Relaxed structures: Au3Ba on amorphous HfO2

The learned potential PET-MAD made the oxide and the electrode by melting and quenching. DFT then relaxed the atoms toward forces of 0.1 eV/Å.

A periodic stack of oxide and electrode (Au32Ba10Hf42O84), relaxed in r2SCAN:
168
Lattice="10.5 0 0 0 10.5 0 0 0 26.003" pbc="T T T"
O 8.384 3.202 0.232
Hf 3.439 5.839 0.334
Hf 4.924 0.255 0.4
O 0.761 2.298 0.938
O 6.506 9.288 0.956
Hf 6.376 7.14 1.072
O 10.16 7.911 1.167
O 8.507 0.893 1.619
O 0.123 4.779 1.637
O 2.931 4.41 1.798
O 4.978 5.874 1.751
O 2.572 6.976 1.887
O 4.131 9.576 1.878
O 1.349 10.046 1.878
Hf 9.872 9.792 1.974
O 5.521 1.282 2.16
O 8.07 6.592 2.282
Hf 1.441 3.374 2.547
Hf 10.037 6.428 2.541
Hf 2.61 8.815 2.882
O 6.02 7.784 3.039
Hf 6.248 9.774 2.983
Hf 8.517 2.038 3.337
O 8.361 9.079 3.29
Hf 3.673 5.612 3.422
O 2.453 1.871 3.534
O 0.595 7.866 3.624
O 9.944 0.452 3.712
Hf 4.463 1.939 3.715
O 10.305 3.064 3.765
O 4.862 3.953 3.81
O 7.521 3.601 4.132
O 7.238 0.796 4.237
O 1.995 4.694 4.235
Hf 7.611 7.273 4.27
O 3.558 7.471 4.343
O 4.691 10.479 4.269
O 9.267 5.863 4.384
O 1.925 9.818 4.698
Hf 0.911 1.139 4.98
O 6.721 9.027 5.158
Hf 9.238 4.096 5.431
Hf 8.619 10.176 5.383
O 6.39 6.215 5.461
O 9.308 1.909 5.627
Hf 5.999 4.205 5.559
Hf 0.672 8.386 5.551
O 5.23 2.138 5.703
O 9.108 8.166 5.753
O 3.987 5.245 5.934
Hf 5.665 0.067 6.043
O 1.97 2.348 6.217
O 0.068 10.235 6.281
Hf 2.101 4.305 6.376
Hf 3.848 7.312 6.408
O 0.209 4.628 6.634
O 1.91 7.221 6.567
O 7.686 4.093 6.687
O 4.474 9.233 6.858
O 7.468 0.042 7.018
Ba 7.254 7.828 8.01
Ba 2.8 0.783 8.347
Ba 8.454 2.088 8.294
Au 2.875 4.127 9.139
Au 4.054 6.853 9.204
Au 5.568 4.664 9.533
Au 1.982 8.559 9.827
Au 0.794 2.42 10.015
Au 5.476 1.862 10.107
Au 10.398 10.284 10.089
Ba 0.132 5.724 10.743
Au 7.334 6.275 10.994
Au 8.433 8.664 11.079
Au 7.66 3.566 11.153
Au 7.952 0.844 11.252
Au 3.115 2.219 11.613
Au 2.965 6.783 11.776
Ba 5.08 9.476 11.915
Ba 5.047 4.513 13.028
Ba 0.508 0.295 13.139
Au 8.586 2.656 13.625
Au 0.467 4.292 13.632
Au 8.511 5.482 13.642
Au 7.57 0.148 14.037
Au 1.106 7.172 13.976
Au 9.089 8.203 14.118
Au 2.54 2.592 14.33
Au 6.522 7.288 14.29
Au 3.786 7.405 14.371
Au 5.084 1.665 14.714
Au 5.322 9.522 15.23
Au 2.487 5.2 15.451
Au 2.802 0.103 15.749
Au 10.262 2.64 15.774
Au 6.92 4.915 15.928
Au 0.539 8.983 15.991
Au 4.57 3.753 16.691
Ba 10.006 5.867 16.739
Ba 7.425 1.686 17.026
Au 1.919 3.092 17.322
Au 0.609 0.638 17.582
Ba 5.165 7.155 17.616
O 5.36 1.672 19.012
O 8.034 0.29 19.287
Hf 3.972 3.052 19.327
O 10.258 5.265 19.523
O 5.684 9.048 19.563
O 7.374 6.708 19.844
Hf 0.903 3.639 19.924
O 2.665 4.659 19.955
O 4.636 6.738 20.045
Hf 9.854 0.208 20.073
Hf 6.234 0.327 20.167
O 2.602 2.094 20.419
O 10.031 2.202 20.432
O 1.31 10.093 20.679
O 5.079 4.085 20.78
Hf 8.957 6.104 20.796
O 9.631 8.568 20.867
Hf 6.08 7.744 21.032
Hf 3.696 5.666 21.367
O 8.367 4.246 21.463
O 6.989 1.719 21.55
O 4.682 0.547 21.722
Hf 1.027 8.346 21.72
Hf 2.73 0.597 21.809
O 1.96 6.565 21.828
O 6.804 9.59 21.948
Hf 6.531 3.575 22.007
O 0.718 3.752 22.023
O 9.425 0.476 22.128
O 7.706 7.168 22.397
Hf 9.529 2.561 22.502
O 10.102 6.444 22.517
O 2.763 9.148 22.511
O 4.716 7.205 22.616
Hf 8.654 9.086 22.861
O 3.141 4.513 23.012
Hf 6.184 0.74 23.327
Hf 1.138 5.288 23.37
O 0.223 8.954 23.381
O 5.217 2.65 23.469
O 6.759 4.863 23.542
O 2.259 1.44 23.59
O 7.756 2.434 23.748
O 9.622 4.266 23.878
Hf 8.464 6.085 24.047
Hf 3.751 8.271 24.085
O 7.797 10.339 24.212
Hf 3.422 3.053 24.374
O 4.88 9.982 24.445
O 10.259 1.913 24.589
O 8.824 7.972 24.63
O 2.267 6.844 24.692
O 1.772 4.111 25.094
Hf 6.605 3.747 25.201
O 10.403 6.028 25.175
Hf 0.369 8.074 25.267
O 2.099 9.368 25.258
Hf 1.412 0.755 25.535
Hf 8.508 1.172 25.548
O 6.338 1.526 25.565
O 4.623 4.212 25.581
O 4.744 7.297 25.65
Hf 10.306 3.854 25.8
O 7.307 5.714 25.786
O 3.326 1.485 25.95
O 10.07 10.195 25.912

A periodic stack of oxide and electrode (Au32Ba10Hf42O84), relaxed in r2SCAN:
168
Lattice="10.5 0 0 0 10.5 0 0 0 25.8808" pbc="T T T"
O 0.545 0.777 0.096
Hf 7.297 0.116 0.197
Hf 5.223 3.012 0.235
O 6.519 8.778 0.171
O 9.153 7.864 0.254
O 4.46 1.036 0.38
O 7.019 2.038 0.779
Hf 2.382 7.265 0.842
O 0.893 5.663 0.94
O 3.64 8.938 1.094
O 8.84 10.325 1.466
O 3.941 3.012 1.793
O 6.859 6.78 1.793
Hf 5.368 8.251 1.83
O 2.206 0.674 1.927
O 9.568 3.301 1.884
O 6.048 4.177 1.882
O 4.008 6.457 1.85
Hf 0.007 1.204 2
Hf 9.716 8.379 2.131
O 6.018 10.19 2.235
O 1.256 8.078 2.265
Hf 4.103 1.01 2.47
Hf 7.544 3.026 2.684
Hf 0.105 4.859 2.697
O 9.321 6.39 2.689
Hf 4.25 4.758 2.847
O 2.193 4.637 3.165
O 0.077 10.07 3.196
O 8.708 1.482 3.536
O 8.254 8.551 3.588
O 6.109 1.78 3.719
O 0.656 2.284 3.716
Hf 7.333 6.492 3.797
O 5.68 7.904 3.851
O 3.723 9.991 3.923
Hf 7.383 10.46 3.867
O 8.059 4.493 3.992
Hf 1.801 9.187 4.035
O 3.526 2.228 4.255
O 5.425 5.242 4.391
O 0.475 7.59 4.532
Hf 1.967 3.386 4.896
O 0.296 4.873 4.937
Hf 10.154 1.293 5.263
O 2.806 7.875 5.398
O 6.134 10.206 5.387
Hf 4.777 1.287 5.57
O 8.365 6.771 5.551
Hf 9.562 8.456 5.575
Hf 4.707 8.633 5.565
O 0.853 10.075 5.579
O 8.725 10.311 5.559
O 2.926 4.862 5.981
Hf 8.877 4.577 6.051
O 8.995 2.628 6.237
Hf 1.42 6.435 6.171
O 1.229 2.211 6.306
Hf 5.082 5.059 6.513
O 5.418 7.088 6.558
O 3.941 10.319 6.624
O 4.954 2.838 6.719
O 7.038 4.695 6.817
O 0.107 7.855 7.087
Ba 1.845 9.592 8.106
Au 10.341 5.284 8.293
Ba 2.396 3.172 8.536
Ba 7.189 2.661 8.667
Ba 7.337 6.978 8.691
Au 2.392 6.475 8.815
Au 4.848 5.06 9.32
Au 4.337 8.111 9.895
Au 4.148 0.281 10.859
Au 9.364 4.441 10.979
Au 0.346 6.881 10.976
Au 9.364 1.549 11.19
Au 9.355 9.23 11.201
Au 6.5 9.239 11.283
Au 1.722 9.342 11.288
Au 1.691 1.63 11.367
Au 1.624 4.435 11.354
Au 4.125 3.14 11.489
Au 6.603 4.443 11.513
Au 6.504 1.602 11.715
Au 8.01 6.839 11.834
Ba 4.103 6.537 12.754
Au 7.924 10.465 13.471
Au 1.355 8.347 13.786
Ba 3.636 0.281 14.042
Ba 8.914 3.34 14.067
Au 7.067 6.3 14.524
Au 9.119 8.097 14.518
Au 10.43 0.111 14.559
Au 0.528 6.039 14.948
Au 5.565 4.107 14.991
Au 1.38 2.292 15.055
Au 2.847 4.655 15.14
Au 6.511 1.408 15.422
Au 6.477 8.953 15.399
Au 3.909 2.405 16.521
Au 8.897 5.841 16.832
Au 4.746 10.346 17.199
Au 7.117 3.442 17.27
Ba 9.2 9.815 17.433
Ba 5.471 6.439 17.613
Ba 1.254 4.303 17.832
O 9.128 1.667 18.75
O 7.015 10.046 19.088
O 1.64 2.157 19.252
Hf 3.456 1.372 19.395
Hf 8.259 4.769 19.385
O 5.254 2.239 19.453
Hf 7.291 1.495 19.597
O 4.542 7.687 19.775
O 4.743 4.997 19.891
O 1.972 5.566 20.043
O 7.328 6.404 19.951
O 0.292 10.264 19.953
O 10.093 4.119 20.069
Hf 5.458 9.425 20.25
Hf 10.45 1.753 20.265
O 3.673 10.235 20.374
O 7.268 3.467 20.539
O 9.829 7.158 20.595
Hf 3.622 6.341 20.88
Hf 5.245 3.505 21.074
O 6.182 0.683 21.297
O 8.684 1.217 21.261
Hf 0.4 5.574 21.283
Hf 0.211 8.87 21.273
O 3.516 2.355 21.377
O 1.81 7.605 21.616
Hf 7.808 7.071 21.77
O 6.204 8.483 21.943
O 0.769 2.099 22.218
O 8.927 8.821 22.24
O 3.856 4.654 22.283
O 8.927 5.364 22.255
O 6.368 5.61 22.659
Hf 7.371 1.141 22.815
O 1.314 4.767 22.887
O 4.07 7.203 22.857
O 6.289 2.862 22.969
Hf 2.521 3.01 22.99
O 0.696 9.613 23.161
Hf 7.772 4.263 23.519
Hf 2.243 7.995 23.603
O 8.773 2.524 23.67
O 0.238 7.043 23.738
Hf 5.549 8.631 23.905
Hf 4.69 5.444 23.964
O 7.696 7.648 23.991
Hf 0.066 1.519 24.096
O 6.325 0.024 24.177
O 2.309 1.341 24.186
Hf 9.572 8.656 24.22
O 3.675 9.367 24.231
O 8.844 0.109 24.534
O 3.897 3.669 24.696
O 0.641 3.289 24.813
Hf 0.481 5.243 24.82
O 2.581 6.319 24.863
O 8.898 5.254 25.035
O 6.378 4.637 25.117
O 5.374 6.961 25.141
O 1.496 8.712 25.49
Hf 2.596 0.058 25.711
Hf 7.411 6.59 25.728

A periodic stack of oxide and electrode (Au32Ba10Hf42O84), relaxed in r2SCAN:
168
Lattice="10.5 0 0 0 10.5 0 0 0 26.2416" pbc="T T T"
O 6.215 1.287 0.125
O 1.033 0.757 0.196
Hf 1.127 4.479 0.56
O 7.686 3.317 0.826
Hf 5.884 9.879 0.871
O 9.537 6.441 1.195
O 7.013 5.833 1.302
O 1.717 6.373 1.275
O 4.557 3.024 1.381
O 10.195 3.336 1.43
O 3.862 0.314 1.506
O 1.975 9.068 1.512
Hf 10.15 1.089 1.608
O 7.255 8.375 1.571
O 4.285 6.587 1.704
O 9.786 9.54 1.835
Hf 6.377 2.22 1.944
Hf 8.56 4.694 2.149
Hf 0.37 7.817 2.11
O 7.245 0.37 2.184
O 2.335 4.058 2.177
O 1.387 1.241 2.692
O 5.13 8.954 2.708
Hf 6.059 7.028 2.751
Hf 3.28 2.368 2.994
Hf 3.279 9.484 3.001
Hf 3.088 5.72 3.25
O 7.83 2.979 3.278
Hf 8.237 9.606 3.405
O 5.195 1.697 3.546
O 2.142 7.739 3.589
O 9.567 0.792 3.688
O 9.764 5.154 3.729
O 7.146 5.445 3.699
O 9.894 7.907 3.914
O 4.144 4.033 4.173
O 7.341 7.994 4.185
O 3.191 0.493 4.321
O 4.77 6.526 4.342
Hf 0.908 0.984 4.694
O 1.953 2.803 4.696
O 1.816 5.521 4.819
O 7.308 0.361 4.936
Hf 8.216 2.199 5.042
Hf 8.533 6.458 4.967
Hf 5.988 4.684 5.319
Hf 5.181 0.839 5.401
Hf 1.243 7.635 5.483
O 0.995 9.662 5.476
Hf 0.189 4.352 5.557
O 10.144 2.274 5.692
O 6.36 2.701 5.793
O 8.511 4.305 5.828
O 5.039 9.407 5.931
Hf 3.132 3.683 6.194
O 6.812 6.349 6.225
O 10.195 6.392 6.176
O 2.926 7.584 6.433
Hf 4.889 7.518 6.511
O 3.899 1.869 6.637
O 4.557 5.048 6.649
O 1.442 4.046 7.058
Ba 8.182 5.121 8.823
Ba 2.929 0.261 8.858
Au 5.238 7.945 9.226
Au 7.902 8.134 9.547
Au 2.666 7.424 9.736
Au 0.538 2.781 9.85
Au 0.091 8.107 9.89
Au 0.628 5.479 10.255
Au 10.276 0.285 10.373
Au 8.402 2.406 10.777
Au 4.639 5.861 11.024
Au 2.632 3.833 11.281
Au 7.613 10.281 11.294
Au 4.854 9.953 11.45
Au 6.746 4.298 11.826
Au 2.041 9.888 11.956
Au 9.373 5.093 12.492
Au 3.571 1.67 12.699
Au 9.823 9.393 12.834
Ba 6.781 7.504 12.934
Ba 2.037 6.803 13.047
Ba 0.431 2.169 13.169
Au 4.281 4.302 13.462
Ba 6.552 1.521 13.727
Au 9.579 7.12 14.48
Au 3.37 10.274 14.651
Au 6.531 4.797 14.926
Au 0.805 9.393 15.241
Au 9.186 4.52 15.354
Au 3.556 2.555 15.721
Au 8.574 9.463 15.761
Au 1.408 4.213 15.921
Au 8.885 1.821 16.032
Au 5.781 9.392 16.039
Au 1.45 6.895 16.377
Au 6.208 2.642 16.755
Au 3.02 9.001 17.164
Ba 4.31 5.604 17.337
Ba 1.229 1.223 17.746
Ba 9.012 6.499 17.889
Au 4.45 0.785 17.955
Ba 7.59 0.221 18.683
O 0.728 6.575 19.729
O 4.093 7.008 19.653
Hf 3.963 8.941 19.747
O 4.015 4.167 19.788
O 9.231 4.697 19.904
O 6.75 6.151 19.908
O 0.718 2.823 20.067
O 0.522 10.274 20.114
Hf 4.485 2.276 20.174
O 6.59 2.779 20.231
O 5.938 9.081 20.155
O 8.916 8.279 20.268
Hf 0.608 4.753 20.574
Hf 0.431 8.304 20.629
Hf 7.494 4.549 20.792
O 8.811 1.293 20.936
O 2.844 1.4 21.084
Hf 4.218 5.674 21.108
Hf 7.141 7.804 21.102
O 2.484 8.671 21.184
Hf 0.282 1.319 21.297
O 5.214 1.418 21.943
O 2.439 5.196 21.865
Hf 7.21 1.762 22.011
O 5.631 4.594 21.994
O 8.074 6.128 22.316
O 5.553 7.055 22.362
O 0.05 4.804 22.477
O 0.423 7.775 22.608
O 7.743 3.509 22.707
O 1.222 2.349 22.949
O 7.247 8.978 22.855
Hf 3.44 1.221 23.022
O 9.931 0.317 23.199
O 4.124 9.672 23.161
Hf 2.287 8.554 23.311
O 3.616 3.23 23.551
Hf 1.813 4.226 23.619
Hf 6.586 5.303 23.649
Hf 9.761 6.276 23.704
O 7.289 1.024 23.872
Hf 5.446 8.394 23.945
O 3.595 7.186 23.991
O 1.911 10.496 23.953
Hf 8.478 9.851 24.255
Hf 0.317 1.519 24.666
O 9.583 3.031 24.709
O 9.197 7.99 24.825
O 6.023 3.706 24.853
O 0.746 5.522 24.891
O 8.299 5.503 24.877
O 6.065 6.715 25.036
O 3.788 1.209 25.164
Hf 7.751 2.517 25.221
O 1.881 8.35 25.355
O 6.881 9.146 25.438
O 1.722 3.061 25.468
Hf 4.218 3.134 25.583
O 3.247 4.984 25.666
O 9.071 0.777 25.834
O 4.409 8.802 25.998
Hf 3.254 6.957 26.128
Hf 2.678 10.162 26.072
Hf 7.801 7.135 26.19

A periodic stack of oxide and electrode (Au32Ba10Hf42O84), relaxed in r2SCAN:
168
Lattice="10.5 0 0 0 10.5 0 0 0 25.7956" pbc="T T T"
O 9.559 0.392 0.089
O 8.863 8.581 0.052
O 4.683 0.413 0.221
Hf 5.643 4.546 0.157
Hf 3.135 1.833 0.439
Hf 3.389 7.264 0.46
Hf 7.331 7.335 0.599
O 1.249 1.174 0.788
O 9.261 6.212 0.942
O 7.159 0.081 1.059
O 5.39 7.942 1.137
O 9.081 2.959 1.18
O 1.68 6.357 1.334
O 4.179 5.575 1.432
O 3.148 8.927 1.591
O 6.897 5.511 1.725
O 0.591 9.357 1.653
Hf 7.307 2.04 1.881
Hf 9.104 9.648 1.891
Hf 5.188 9.856 1.858
O 2.804 3.142 1.989
O 5.58 3.292 2.01
Hf 8.961 4.805 2.324
O 3.504 0.771 2.455
O 7.689 8.288 2.486
Hf 2.438 5.015 2.687
O 0.349 4.146 2.919
Hf 1.988 10.024 2.946
O 8.772 0.755 3.026
O 5.995 1.108 3.296
Hf 5.438 5.203 3.256
O 7.875 3.368 3.402
Hf 4.197 2.528 3.544
O 5.036 9.226 3.785
O 8.697 5.94 3.866
O 9.832 8.85 3.903
O 3.671 6.096 4.018
O 0.934 0.972 4.057
Hf 0.562 2.926 4.443
O 1.255 6.312 4.373
Hf 7.904 7.653 4.399
O 2.533 3.625 4.58
O 2.329 8.835 4.592
O 5.586 3.797 4.711
O 6.071 6.858 4.745
Hf 9.372 0.182 4.969
Hf 4.203 7.887 5.053
Hf 5.712 0.164 5.217
O 4.062 1.288 5.224
O 7.649 9.627 5.229
O 9.359 2.184 5.361
Hf 7.434 3.169 5.381
Hf 0.486 7.973 5.409
Hf 2.3 5.392 5.747
O 0.514 4.204 6.089
O 9.137 7.201 6.085
O 0.199 9.8 6.219
O 6.8 1.542 6.297
O 4.83 9.255 6.4
O 7.992 4.654 6.53
O 3.684 6.591 6.616
O 1.034 6.627 6.944
Hf 9.742 5.463 7.045
Ba 2.513 0.434 7.222
Ba 6.208 6.519 7.606
Ba 7.124 1.092 9.118
Ba 2.211 6.636 9.343
Au 4.595 3.826 9.394
Au 9.871 3.834 9.472
Au 10.459 1.182 9.59
Au 1.995 3.179 9.609
Au 9.126 6.425 9.604
Au 9.938 9.02 9.627
Au 7.201 4.247 10.021
Au 4.583 9.075 10.125
Au 7.286 8.48 10.253
Au 3.864 1.282 10.427
Au 1.902 9.779 10.542
Au 5.317 6.376 10.647
Au 1.228 4.852 11.96
Au 7.776 6.189 12.125
Au 7.713 2.599 12.2
Au 8.123 10.283 12.286
Au 5.556 0.878 12.626
Ba 4.381 3.873 12.851
Au 2.874 0.204 13.016
Ba 0.014 7.889 12.962
Ba 0.109 1.891 13.265
Ba 5.527 8.228 13.456
Au 8.084 4.478 14.195
Au 7.032 2.067 15.055
Au 7.871 9.858 15.386
Au 5.043 0.174 15.646
Au 8.443 6.958 15.576
Au 1.799 3.866 15.694
Au 6.024 5.477 15.665
Au 3.432 6.206 15.742
Au 2.817 8.944 15.712
Au 2.255 1.112 15.796
Au 0.061 9.364 15.809
Au 4.531 3.023 15.904
Au 0.705 6.531 15.895
Ba 9.179 3.701 17.19
Ba 6.061 8.082 17.841
Au 1.484 2.402 18.217
O 8.899 1.378 18.31
O 0.187 8.87 18.835
Hf 10.375 0.249 19.139
O 5.601 1.915 19.553
O 7.871 3.777 19.565
O 3.88 7.959 19.556
Hf 7.511 1.827 19.726
O 1.735 5.815 19.669
O 5.833 5.856 19.837
Hf 0.152 7.157 19.887
O 8.461 7.407 20.03
O 6.201 9.539 20.016
O 3.434 4.004 20.238
Hf 3.882 6.05 20.182
O 8.75 0.006 20.426
O 3.23 0.558 20.381
Hf 1.391 3.958 20.656
Hf 7.668 5.498 20.679
O 9.865 5.366 20.796
Hf 4.295 9.428 20.827
O 0.644 0.55 21.008
Hf 4.303 2.294 20.97
Hf 7.531 8.819 21.311
O 0.825 7.809 21.502
O 7.635 1.848 21.733
O 10.375 2.991 21.845
O 2.488 2.619 22.135
O 3.855 6.55 22.09
O 7.099 6.935 22.12
Hf 9.52 1.042 22.188
O 2.832 9.108 22.347
Hf 2.174 0.554 22.402
O 1.608 5.046 22.399
O 5.591 8.913 22.41
O 4.325 0.726 22.49
O 5.167 3.279 22.533
O 7.912 4.455 22.537
Hf 9.895 4.742 22.859
O 8.511 9.762 22.879
Hf 2.004 7.242 23.021
Hf 6.895 2.741 23.443
Hf 5.644 7.011 23.542
O 0.439 0.401 23.614
O 10.399 6.611 23.576
Hf 3.084 4.065 23.762
O 6.412 0.809 24.042
O 8.903 1.987 23.995
Hf 4.743 10.062 24.086
O 4.713 5.325 24.247
O 2.738 0.219 24.549
O 4.023 8.023 24.459
O 2.307 5.794 24.692
O 6.538 8.671 24.74
Hf 7.924 10.187 24.768
O 1.79 2.909 24.866
O 10.186 4.393 24.864
O 6.845 6.054 24.967
O 1.446 8.101 24.999
O 4.233 3.171 25.246
Hf 0.962 10.012 25.41
Hf 10.298 2.403 25.485
O 6.915 3.101 25.485
Hf 0.352 6.279 25.504

A periodic stack of oxide and electrode (Au32Ba10Hf42O84), relaxed in r2SCAN:
168
Lattice="10.5 0 0 0 10.5 0 0 0 26.4405" pbc="T T T"
Hf 4.683 10.057 0.002
Hf 1.388 1.285 0.26
O 8.044 5.17 0.496
Hf 0.099 8.531 0.539
Hf 7.926 1.163 0.653
O 9.888 1.995 0.655
O 5.972 2.129 0.815
O 9.044 9.87 1.193
O 1.31 9.991 1.234
O 0.017 4.533 1.369
O 7.05 7.294 1.523
O 1.627 7.535 1.465
O 6.472 10.221 1.518
O 2.577 5.193 1.717
O 5.849 4.621 1.823
O 4.03 9.285 1.822
O 9.7 7.34 1.981
O 1.393 2.139 2.158
O 8.021 2.709 2.221
Hf 7.576 5.475 2.533
Hf 8.209 8.665 2.594
Hf 10.033 3.033 2.656
Hf 0.979 5.95 2.669
Hf 5.75 2.782 2.828
O 4.167 1.331 2.854
Hf 2.311 8.909 2.917
Hf 5.286 10.162 3.269
O 9.379 4.902 3.524
Hf 2.529 2.224 3.755
O 1.643 0.088 3.865
O 1.307 3.997 3.954
O 7.818 6.852 3.993
O 1.495 7.413 4.015
O 6.831 9.162 4.02
O 6.45 1.361 4.115
O 4.167 3.506 4.068
O 6.756 4.106 4.227
O 9.388 9.538 4.161
O 9.58 2.112 4.463
O 4.003 9.019 4.458
Hf 0.104 0.407 5.104
Hf 8.882 5.729 5.363
Hf 7.685 2.407 5.479
O 1.634 1.972 5.59
Hf 5.038 4.314 5.693
Hf 7.912 9.168 5.728
O 0.325 5.693 5.919
O 5.323 6.268 6.024
O 8.321 0.574 6.241
Hf 1.415 3.94 6.169
O 9.002 7.553 6.337
Hf 4.476 8.023 6.27
O 8.363 4.165 6.38
O 6.01 2.819 6.592
O 3.247 4.34 6.592
Hf 0.7 7.644 6.647
O 6.161 9.134 6.609
O 0.531 9.656 6.572
O 2.635 7.43 6.784
Ba 6.256 0.619 8.496
Au 0.587 3.55 8.668
Ba 1.456 0.048 9.053
Au 4.288 8.757 9.109
Ba 8.1 4.994 9.276
Au 0.152 7.463 9.314
Au 9.034 1.809 9.372
Ba 2.992 5.905 9.454
Au 6.536 7.732 10.549
Au 8.939 9.525 10.554
Au 2.165 2.828 10.804
Au 4.192 1.02 11.06
Au 0.297 5.085 11.123
Au 6.67 2.573 11.373
Au 0.796 8.632 11.761
Au 6.566 10.29 11.84
Au 3.637 8.889 11.891
Ba 9.944 1.627 12.439
Au 8.293 4.405 12.649
Au 5.157 6.577 12.732
Au 2.362 6.766 13.219
Ba 4.021 3.526 13.41
Ba 8.569 7.744 13.37
Au 0.214 5.127 13.856
Au 4.498 0.08 14.108
Au 1.8 9.838 14.08
Au 7.214 0.301 14.532
Au 6.592 5.163 14.829
Au 9.883 0.274 15.239
Au 8.349 2.907 15.297
Au 4.603 7.053 15.562
Au 0.518 2.821 15.741
Au 2.127 5.22 15.943
Au 5.765 2.655 16.01
Au 7.197 7.614 16.324
Au 3.119 2.672 16.449
Au 2.133 7.908 16.354
Au 9.869 8.24 16.453
Au 1.989 0.124 16.771
Ba 5.304 10.051 17.251
Ba 9.307 5.239 17.496
Ba 4.738 5.311 18.339
O 7.088 4.67 18.694
Hf 1.976 0.218 19.464
O 2.387 2.086 19.741
O 0.441 6.359 19.907
O 9.508 3.949 20.001
O 4.08 0.014 20.141
O 2.181 8.705 20.115
O 0.027 10.258 20.055
O 7.582 1.704 20.218
Hf 7.561 3.791 20.313
O 5.228 7.524 20.252
O 8.774 8.297 20.3
O 6.689 9.831 20.368
O 5.232 3.008 20.535
Hf 0.261 8.159 20.625
Hf 8.61 0.006 20.871
Hf 0.599 4.654 20.911
O 2.742 4.846 20.941
Hf 5.728 1.053 21.05
Hf 3.971 8.699 21.089
Hf 3.289 2.878 21.295
O 7.318 5.831 21.344
Hf 7.032 7.875 21.305
O 1.185 2.895 21.832
O 1.851 0.101 22.396
O 9.389 1.108 22.42
O 7.771 3.615 22.418
O 4.265 1.53 22.513
O 8.19 9.237 22.476
O 0.339 8.178 22.645
O 6.867 0.869 22.689
O 0.734 5.57 22.696
O 3.048 7.732 22.739
O 5.311 9.027 22.651
O 4.87 5.837 22.805
Hf 2.866 5.525 22.932
Hf 0.608 1.564 23.151
Hf 6.816 5.232 23.235
O 3.143 3.606 23.409
O 6.881 7.372 23.511
Hf 8.008 2.191 23.816
Hf 1.879 9.212 23.842
Hf 6.948 9.709 23.973
Hf 10.211 6.784 24.142
O 9.918 2.852 24.226
O 6.058 3.302 24.228
Hf 4.752 7.453 24.213
O 8.559 5.533 24.418
Hf 4.336 2.222 24.495
O 0.973 0.362 24.863
O 5.518 0.567 24.875
O 3.197 6.171 24.864
O 3.572 9.015 25.037
O 8.099 0.443 25.116
O 0.953 8.064 25.177
O 5.912 5.824 25.279
O 0.553 5.529 25.441
O 9.034 7.97 25.481
O 6.028 8.556 25.584
O 7.925 2.936 25.788
O 1.425 3.166 25.894
O 4.165 3.736 25.983
Hf 9.806 3.958 25.967
Hf 7.442 6.945 26.013
O 3.362 1.103 26.104
Hf 2.479 4.838 26.274
Hf 6.192 3.978 26.351
